Relaxed structures: I4/mcm CuAl2(110) on C2/m BiSe2(100)

5 cells of CuAl2(110) on 2 of BiSe2(100), with [1-13] along [010]; the film is strained by +0.7% and −1.1% in the plane and +0.3% along its normal. The learned potential PET-MAD placed the film on the substrate, for up to three pairs of terminations. DFT then relaxed up to 6 Å on each side of the interface, with the rest of the substrate held and the rest of the film rigid, and the same atoms of each slab alone.

The interface (60 Al, 32 Bi, 30 Cu and 64 Se atoms), relaxed in r2SCAN+rVV10:
186
Lattice="-8.3243 0 0 -4.1622 -12.1382 0 0 0 51.84" pbc="T T F"
Se -8.303 -11.641 6.641
Se -4.141 -11.641 6.641
Bi -10.932 -7.872 7.377
Bi -6.77 -7.872 7.377
Se -10.04 -5.537 7.848
Se -5.878 -5.537 7.848
Bi -6.217 -0.064 8.429
Bi -2.055 -0.064 8.429
Se -8.309 -2.194 8.599
Se -4.147 -2.194 8.599
Se -8.895 -8.065 9.249
Se -4.733 -8.065 9.249
Se -8.311 -10.218 10.239
Se -4.149 -10.218 10.239
Se -8.312 -3.223 10.749
Se -4.15 -3.223 10.749
Bi -6.222 -5.235 11.129
Bi -2.059 -5.235 11.129
Se -6.281 -0.433 11.829
Se -2.118 -0.433 11.829
Bi -10.405 -9.893 12.368
Bi -6.243 -9.893 12.368
Se -8.324 -6.965 12.519
Se -4.162 -6.965 12.519
Se -6.243 -4.004 13.601
Se -2.081 -4.004 13.601
Bi -8.324 -1.076 13.752
Bi -4.162 -1.076 13.752
Se -8.324 -10.545 14.323
Se -4.162 -10.545 14.323
Bi -8.324 -5.651 14.911
Bi -4.162 -5.651 14.911
Se -10.405 -7.713 15.251
Se -6.243 -7.713 15.251
Se -6.243 -0.873 15.905
Se -2.081 -0.873 15.905
Se -6.243 -3.046 16.871
Se -2.081 -3.046 16.871
Se -10.405 -8.345 17.525
Se -6.243 -8.345 17.525
Bi -8.324 -10.407 17.864
Bi -4.162 -10.407 17.864
Se -8.324 -5.513 18.453
Se -4.162 -5.513 18.453
Bi -8.324 -2.844 19.024
Bi -4.162 -2.844 19.024
Se -10.405 -12.054 19.175
Se -6.243 -12.054 19.175
Se -8.324 -9.093 20.256
Se -4.162 -9.093 20.256
Bi -10.405 -6.165 20.407
Bi -6.243 -6.165 20.407
Se -6.243 -3.496 20.978
Se -2.081 -3.496 20.978
Bi -10.405 -10.74 21.567
Bi -6.243 -10.74 21.567
Se -8.324 -0.664 21.906
Se -4.162 -0.664 21.906
Se -8.324 -5.962 22.56
Se -4.162 -5.962 22.56
Se -8.324 -8.136 23.526
Se -4.162 -8.136 23.526
Se -8.324 -1.296 24.18
Se -4.162 -1.296 24.18
Bi -6.243 -3.358 24.52
Bi -2.081 -3.358 24.52
Se -10.405 -10.602 25.108
Se -6.243 -10.602 25.108
Bi -10.405 -7.933 25.679
Bi -6.243 -7.933 25.679
Se -8.324 -5.005 25.83
Se -4.162 -5.005 25.83
Se -6.243 -2.044 26.912
Se -2.081 -2.044 26.912
Bi -8.324 -11.254 27.063
Bi -4.162 -11.254 27.063
Se -8.276 -8.587 27.641
Se -4.095 -8.582 27.616
Bi -8.335 -3.736 28.212
Bi -4.154 -3.719 28.194
Se -6.283 -5.781 28.432
Se -2.188 -5.674 28.866
Se -10.298 -11.049 29.155
Se -6.17 -10.955 29.226
Se -5.526 -0.984 30.183
Se -1.028 -0.681 30.326
Bi -6.884 -7.365 30.536
Bi -2.854 -6.276 31.508
Se -8.534 -5.566 31.762
Se -5.538 -5.307 31.795
Bi -11.308 -11.502 31.916
Se -2.929 -3.474 32.244
Se -9.261 -9.221 32.338
Se -4.856 -9.181 32.27
Bi -3.149 -0.376 32.498
Se -7.755 -2.534 32.972
Al -5.63 -10.587 34.135
Al -8.381 -10.499 34.237
Al -5.599 -5.786 34.179
Al -8.473 -5.701 34.218
Al -1.416 -3.387 34.199
Al -4.289 -3.033 34.242
Al -9.868 -7.982 34.277
Al -4.28 -7.978 34.296
Al -5.542 -0.728 34.291
Al -8.402 -0.642 34.389
Al -2.82 -5.709 35.324
Al -6.968 -3.183 35.362
Al -6.952 -8.012 35.463
Al -2.8 -0.82 35.477
Al -11.157 -10.57 35.617
Cu -4.89 -4.459 36.181
Cu -6.963 -10.481 36.285
Cu -4.907 -9.322 36.318
Cu -2.837 -8.131 36.339
Cu -7.01 -5.591 36.25
Cu -2.808 -3.244 36.278
Cu -9.029 -11.695 36.401
Cu -9.075 -6.891 36.36
Cu -0.735 -2.035 36.357
Cu -6.949 -0.837 36.389
Al -4.922 -11.749 37.105
Al -9.021 -9.275 37.083
Al -4.921 -6.86 37.085
Al -9.062 -4.441 37.061
Al -4.866 -2.033 37.061
Al -6.338 -9.238 38.443
Al -7.647 -6.906 38.428
Al -3.505 -4.484 38.411
Al -6.327 -4.41 38.419
Al -2.189 -1.985 38.432
Al -7.637 -11.757 38.475
Al -10.497 -11.689 38.466
Al -3.495 -9.353 38.469
Al -10.516 -6.814 38.458
Al -7.641 -2.081 38.473
Al -4.928 -11.731 39.8
Al -9.09 -9.303 39.8
Al -4.928 -6.876 39.8
Al -9.09 -4.448 39.8
Al -4.928 -2.02 39.8
Cu -9.089 -11.73 40.571
Cu -7.008 -10.515 40.577
Cu -4.927 -9.302 40.571
Cu -2.846 -8.088 40.577
Cu -9.089 -6.874 40.571
Cu -7.008 -5.66 40.577
Cu -4.927 -4.447 40.571
Cu -2.846 -3.232 40.577
Cu -0.765 -2.019 40.571
Cu -7.008 -0.805 40.577
Al -11.171 -10.515 41.331
Al -7.008 -8.088 41.331
Al -2.846 -5.66 41.331
Al -7.008 -3.232 41.331
Al -2.846 -0.805 41.331
Al -8.421 -10.495 42.664
Al -5.6 -10.54 42.665
Al -9.762 -8.112 42.665
Al -4.259 -8.067 42.664
Al -5.6 -5.684 42.665
Al -8.421 -5.64 42.664
Al -1.438 -3.256 42.665
Al -4.259 -3.212 42.664
Al -8.421 -0.784 42.664
Al -5.6 -0.829 42.665
Al -11.173 -10.517 44.06
Al -7.011 -8.089 44.06
Al -2.849 -5.662 44.06
Al -7.011 -3.234 44.06
Al -2.849 -0.806 44.06
Cu -9.091 -11.732 44.777
Cu -7.01 -10.516 44.768
Cu -4.929 -9.304 44.777
Cu -2.848 -8.089 44.768
Cu -9.091 -6.877 44.777
Cu -7.01 -5.661 44.768
Cu -4.929 -4.449 44.777
Cu -2.848 -3.233 44.768
Cu -0.767 -2.021 44.777
Cu -7.01 -0.806 44.768
Al -4.931 -11.731 45.205
Al -9.093 -9.303 45.205
Al -4.931 -6.876 45.205
Al -9.093 -4.448 45.205
Al -4.931 -2.021 45.205

The strained slab of I4/mcm CuAl2(110) alone (60 Al and 30 Cu atoms), relaxed in r2SCAN+rVV10:
90
Lattice="-8.3243 0 0 -4.1622 -12.1382 0 0 0 24" pbc="T T F"
Al -5.568 -10.481 6.471
Al -8.389 -10.425 6.471
Al -9.73 -8.054 6.471
Al -4.227 -7.997 6.471
Al -8.389 -5.569 6.471
Al -5.568 -5.626 6.471
Al -1.406 -3.199 6.471
Al -4.227 -3.142 6.471
Al -5.568 -0.771 6.471
Al -8.389 -0.714 6.471
Al -11.14 -10.453 7.654
Al -6.978 -8.025 7.654
Al -2.816 -5.598 7.654
Al -6.978 -3.17 7.654
Al -2.816 -0.742 7.654
Cu -9.059 -11.667 8.624
Cu -6.978 -10.453 8.62
Cu -4.897 -9.24 8.624
Cu -2.816 -8.025 8.62
Cu -9.059 -6.812 8.624
Cu -6.978 -5.598 8.62
Cu -4.897 -4.384 8.624
Cu -2.816 -3.17 8.62
Cu -0.735 -1.957 8.624
Cu -6.978 -0.742 8.62
Al -4.897 -11.667 9.307
Al -9.059 -9.239 9.307
Al -4.897 -6.812 9.307
Al -9.059 -4.384 9.307
Al -4.897 -1.956 9.307
Al -7.63 -11.709 10.735
Al -10.485 -11.626 10.735
Al -3.468 -9.281 10.735
Al -6.323 -9.198 10.735
Al -7.63 -6.854 10.735
Al -10.485 -6.77 10.735
Al -3.468 -4.426 10.735
Al -6.323 -4.343 10.735
Al -7.63 -1.999 10.735
Al -2.161 -1.915 10.735
Al -4.894 -11.669 12.08
Al -9.056 -9.241 12.08
Al -4.894 -6.813 12.08
Al -9.056 -4.386 12.08
Al -4.894 -1.958 12.08
Cu -9.056 -11.668 12.851
Cu -6.975 -10.453 12.857
Cu -4.894 -9.24 12.851
Cu -2.813 -8.026 12.857
Cu -9.056 -6.812 12.851
Cu -6.975 -5.598 12.857
Cu -4.894 -4.385 12.851
Cu -2.813 -3.17 12.857
Cu -0.732 -1.957 12.851
Cu -6.975 -0.743 12.857
Al -11.137 -10.453 13.611
Al -6.975 -8.026 13.611
Al -2.813 -5.598 13.611
Al -6.975 -3.17 13.611
Al -2.813 -0.743 13.611
Al -5.567 -10.477 14.944
Al -8.388 -10.433 14.944
Al -9.729 -8.05 14.944
Al -4.226 -8.005 14.944
Al -8.388 -5.578 14.944
Al -5.567 -5.622 14.944
Al -4.226 -3.15 14.944
Al -1.404 -3.194 14.944
Al -5.567 -0.767 14.944
Al -8.388 -0.722 14.944
Al -11.14 -10.455 16.34
Al -6.978 -8.027 16.34
Al -2.815 -5.6 16.34
Al -6.978 -3.172 16.34
Al -2.815 -0.744 16.34
Cu -6.977 -10.454 17.047
Cu -2.815 -8.027 17.047
Cu -6.977 -5.599 17.047
Cu -2.815 -3.171 17.047
Cu -6.977 -0.744 17.047
Cu -9.058 -11.67 17.056
Cu -4.896 -9.242 17.056
Cu -9.058 -6.814 17.056
Cu -4.896 -4.387 17.056
Cu -0.734 -1.959 17.056
Al -4.898 -11.669 17.485
Al -9.06 -9.241 17.485
Al -4.898 -6.814 17.485
Al -9.06 -4.386 17.485
Al -4.898 -1.958 17.485

The interface (60 Al, 32 Bi, 30 Cu and 64 Se atoms), relaxed in r2SCAN+rVV10:
186
Lattice="-8.3243 0 0 -4.1622 -12.1382 0 0 0 51.84" pbc="T T F"
Se -8.303 -11.641 6.566
Se -4.141 -11.641 6.566
Bi -10.932 -7.872 7.302
Bi -6.77 -7.872 7.302
Se -10.04 -5.537 7.773
Se -5.878 -5.537 7.773
Bi -6.217 -0.064 8.354
Bi -2.055 -0.064 8.354
Se -8.309 -2.194 8.524
Se -4.147 -2.194 8.524
Se -8.895 -8.065 9.175
Se -4.733 -8.065 9.175
Se -8.311 -10.218 10.164
Se -4.149 -10.218 10.164
Se -8.312 -3.223 10.674
Se -4.15 -3.223 10.674
Bi -6.222 -5.235 11.054
Bi -2.059 -5.235 11.054
Se -6.281 -0.433 11.755
Se -2.118 -0.433 11.755
Bi -10.405 -9.893 12.293
Bi -6.243 -9.893 12.293
Se -8.324 -6.965 12.444
Se -4.162 -6.965 12.444
Se -6.243 -4.004 13.526
Se -2.081 -4.004 13.526
Bi -8.324 -1.076 13.677
Bi -4.162 -1.076 13.677
Se -8.324 -10.545 14.248
Se -4.162 -10.545 14.248
Bi -8.324 -5.651 14.836
Bi -4.162 -5.651 14.836
Se -10.405 -7.713 15.176
Se -6.243 -7.713 15.176
Se -6.243 -0.873 15.83
Se -2.081 -0.873 15.83
Se -6.243 -3.046 16.796
Se -2.081 -3.046 16.796
Se -10.405 -8.345 17.45
Se -6.243 -8.345 17.45
Bi -8.324 -10.407 17.79
Bi -4.162 -10.407 17.79
Se -8.324 -5.513 18.378
Se -4.162 -5.513 18.378
Bi -8.324 -2.844 18.949
Bi -4.162 -2.844 18.949
Se -10.405 -12.054 19.1
Se -6.243 -12.054 19.1
Se -8.324 -9.093 20.181
Se -4.162 -9.093 20.181
Bi -10.405 -6.165 20.332
Bi -6.243 -6.165 20.332
Se -6.243 -3.496 20.903
Se -2.081 -3.496 20.903
Bi -10.405 -10.74 21.492
Bi -6.243 -10.74 21.492
Se -8.324 -0.664 21.831
Se -4.162 -0.664 21.831
Se -8.324 -5.962 22.485
Se -4.162 -5.962 22.485
Se -8.324 -8.136 23.451
Se -4.162 -8.136 23.451
Se -8.324 -1.296 24.105
Se -4.162 -1.296 24.105
Bi -6.243 -3.358 24.445
Bi -2.081 -3.358 24.445
Se -10.405 -10.602 25.033
Se -6.243 -10.602 25.033
Bi -10.405 -7.933 25.604
Bi -6.243 -7.933 25.604
Se -8.324 -5.005 25.755
Se -4.162 -5.005 25.755
Se -6.243 -2.044 26.837
Se -2.081 -2.044 26.837
Bi -8.324 -11.254 26.988
Bi -4.162 -11.254 26.988
Se -8.287 -8.578 27.55
Se -4.114 -8.59 27.574
Bi -8.351 -3.728 28.144
Bi -4.202 -3.647 28.111
Se -6.302 -5.718 28.379
Se -2.019 -5.725 28.74
Se -10.399 -11.06 29.077
Se -6.186 -11.072 29.126
Se -1.488 -1.069 30.065
Se -5.408 -0.921 30.077
Bi -7.09 -7.485 30.288
Se -9.552 -6.072 30.971
Se -9.002 -9.484 31.649
Se -7.952 -3.391 31.633
Se -5.223 -5.971 31.719
Bi -3.211 -8 31.898
Bi -7.679 -0.774 31.988
Bi -7.785 -11.934 32.061
Se -5.473 -9.909 32.543
Se -3.831 -2.95 32.589
Al -8.824 -3.905 33.836
Al -8.896 -8.8 33.969
Al -4.83 -6.358 34.087
Al -4.806 -1.532 34.25
Al -4.721 -11.275 34.386
Cu -2.668 -7.581 34.577
Cu -8.912 -6.343 34.646
Cu -8.874 -11.276 34.701
Cu -4.761 -8.776 34.724
Cu -4.75 -3.97 34.733
Cu -2.604 -2.775 34.7
Cu -0.577 -1.523 34.749
Cu -6.848 -10.005 34.76
Cu -6.867 -5.136 34.805
Cu -6.815 -0.314 34.778
Al -2.63 -5.188 35.408
Al -10.908 -9.994 35.472
Al -6.89 -7.563 35.454
Al -6.874 -2.754 35.526
Al -2.663 -0.341 35.583
Al -8.249 -9.989 36.837
Al -9.591 -7.611 36.774
Al -4.058 -7.565 36.804
Al -5.381 -5.213 36.846
Al -1.252 -2.776 36.825
Al -4.081 -2.712 36.842
Al -5.394 -10.054 36.862
Al -8.26 -5.161 36.861
Al -8.233 -0.322 36.908
Al -5.393 -0.337 36.886
Al -10.963 -10.021 38.173
Al -6.821 -7.595 38.201
Al -2.662 -5.182 38.182
Al -6.798 -2.742 38.222
Al -2.657 -0.323 38.238
Cu -8.901 -11.234 39.004
Cu -6.814 -10.024 38.965
Cu -4.726 -8.804 38.963
Cu -2.646 -7.6 38.955
Cu -8.898 -6.396 38.994
Cu -6.821 -5.179 38.973
Cu -4.734 -3.97 38.981
Cu -2.651 -2.76 38.959
Cu -0.569 -1.545 39.013
Cu -6.819 -0.308 38.993
Al -4.731 -11.243 39.782
Al -8.894 -8.816 39.782
Al -4.731 -6.388 39.782
Al -8.894 -3.961 39.782
Al -4.731 -1.533 39.782
Al -7.475 -11.283 41.108
Al -10.321 -11.197 41.106
Al -3.313 -8.856 41.108
Al -6.159 -8.77 41.106
Al -7.475 -6.428 41.108
Al -10.321 -6.342 41.106
Al -3.313 -4.001 41.108
Al -6.159 -3.914 41.106
Al -7.475 -1.573 41.108
Al -1.996 -1.487 41.106
Al -4.74 -11.241 42.499
Al -8.902 -8.813 42.499
Al -4.74 -6.386 42.499
Al -8.902 -3.958 42.499
Al -4.74 -1.53 42.499
Cu -8.899 -11.24 43.206
Cu -6.818 -10.026 43.211
Cu -4.737 -8.812 43.206
Cu -2.656 -7.598 43.211
Cu -8.899 -6.384 43.206
Cu -6.818 -5.171 43.211
Cu -4.736 -3.957 43.206
Cu -2.656 -2.743 43.211
Cu -0.574 -1.529 43.206
Cu -6.818 -0.316 43.211
Al -10.981 -10.028 44.087
Al -6.819 -7.6 44.087
Al -2.657 -5.173 44.087
Al -6.819 -2.745 44.087
Al -2.657 -0.317 44.087
Al -8.224 -10.007 45.349
Al -5.41 -10.05 45.348
Al -9.572 -7.622 45.348
Al -4.062 -7.579 45.349
Al -8.224 -5.152 45.349
Al -5.41 -5.194 45.348
Al -1.248 -2.767 45.348
Al -4.062 -2.724 45.349
Al -8.224 -0.296 45.349
Al -5.41 -0.339 45.348

The strained slab of I4/mcm CuAl2(110) alone (60 Al and 30 Cu atoms), relaxed in r2SCAN+rVV10:
90
Lattice="-8.3243 0 0 -4.1622 -12.1382 0 0 0 24" pbc="T T F"
Al -4.744 -11.234 6.354
Al -8.906 -8.806 6.354
Al -4.744 -6.379 6.354
Al -8.906 -3.951 6.354
Al -4.744 -1.524 6.354
Cu -8.906 -11.234 6.867
Cu -6.825 -10.02 6.886
Cu -4.744 -8.806 6.867
Cu -2.663 -7.593 6.885
Cu -8.906 -6.379 6.867
Cu -6.825 -5.165 6.885
Cu -4.744 -3.951 6.867
Cu -2.663 -2.737 6.885
Cu -0.582 -1.524 6.867
Cu -6.825 -0.31 6.885
Al -10.987 -10.02 7.595
Al -6.825 -7.593 7.595
Al -2.663 -5.165 7.595
Al -6.825 -2.737 7.595
Al -2.663 -0.31 7.595
Al -8.24 -10.001 8.993
Al -5.41 -10.039 8.993
Al -9.572 -7.611 8.993
Al -4.078 -7.574 8.993
Al -5.41 -5.183 8.993
Al -8.24 -5.146 8.993
Al -1.248 -2.756 8.993
Al -4.077 -2.719 8.993
Al -8.24 -0.291 8.993
Al -5.41 -0.328 8.993
Al -10.987 -10.02 10.355
Al -6.825 -7.592 10.355
Al -2.663 -5.165 10.355
Al -6.825 -2.737 10.355
Al -2.663 -0.309 10.355
Cu -8.906 -11.234 11.128
Cu -6.825 -10.02 11.114
Cu -4.744 -8.806 11.128
Cu -2.663 -7.593 11.114
Cu -8.906 -6.378 11.128
Cu -6.825 -5.165 11.114
Cu -4.744 -3.951 11.128
Cu -2.663 -2.737 11.113
Cu -0.582 -1.523 11.128
Cu -6.825 -0.31 11.114
Al -4.743 -11.234 11.918
Al -8.905 -8.807 11.918
Al -4.743 -6.379 11.918
Al -8.905 -3.952 11.918
Al -4.743 -1.524 11.918
Al -7.487 -11.274 13.244
Al -10.333 -11.188 13.242
Al -6.17 -8.761 13.242
Al -3.325 -8.847 13.244
Al -7.487 -6.419 13.244
Al -10.333 -6.333 13.242
Al -3.325 -3.991 13.244
Al -6.17 -3.905 13.242
Al -7.487 -1.564 13.244
Al -2.008 -1.478 13.242
Al -4.752 -11.232 14.636
Al -8.914 -8.804 14.636
Al -4.752 -6.377 14.636
Al -8.914 -3.949 14.636
Al -4.752 -1.521 14.636
Cu -8.911 -11.23 15.342
Cu -6.83 -10.017 15.348
Cu -4.748 -8.803 15.342
Cu -2.668 -7.589 15.348
Cu -8.911 -6.375 15.342
Cu -6.83 -5.162 15.348
Cu -4.748 -3.948 15.342
Cu -2.668 -2.734 15.348
Cu -0.586 -1.52 15.342
Cu -6.83 -0.306 15.348
Al -10.993 -10.019 16.223
Al -6.831 -7.591 16.223
Al -2.669 -5.163 16.223
Al -6.831 -2.736 16.223
Al -2.669 -0.308 16.223
Al -8.236 -9.998 17.485
Al -5.422 -10.041 17.485
Al -9.584 -7.613 17.485
Al -4.074 -7.57 17.485
Al -5.422 -5.185 17.485
Al -8.236 -5.142 17.485
Al -1.26 -2.758 17.485
Al -4.074 -2.715 17.485
Al -8.236 -0.287 17.485
Al -5.422 -0.33 17.485
